Relaxed surfaces of Sc2SiS (Cmcm)

Miller indices refer to the conventional cell with roughly a = 3.8 Å, b = 20.4 Å, c = 3.7 Å. A slab's termination, or an adsorbate's site, needn't be the most stable one. Unless it was free, the lattice is the bulk crystal's, which may come from another functional.

A (010) slab with S2Sc2 beyond the crystal's formula (S4Sc6Si2), relaxed in r2SCAN:
12
Lattice="3.6967 0 0 0 3.8099 0 0 0 28.0342" pbc="T T F"
S 2.773 1.905 7.533
Sc 0.924 0 7.8
S 0.924 0 10.208
Sc 2.773 1.905 10.303
Sc 0.924 0 12.683
Si 2.773 1.905 13.184
Si 0.924 1.905 14.85
Sc 2.773 0 15.351
Sc 0.924 1.905 17.731
S 2.773 0 17.826
Sc 2.773 0 20.235
S 0.924 1.905 20.501
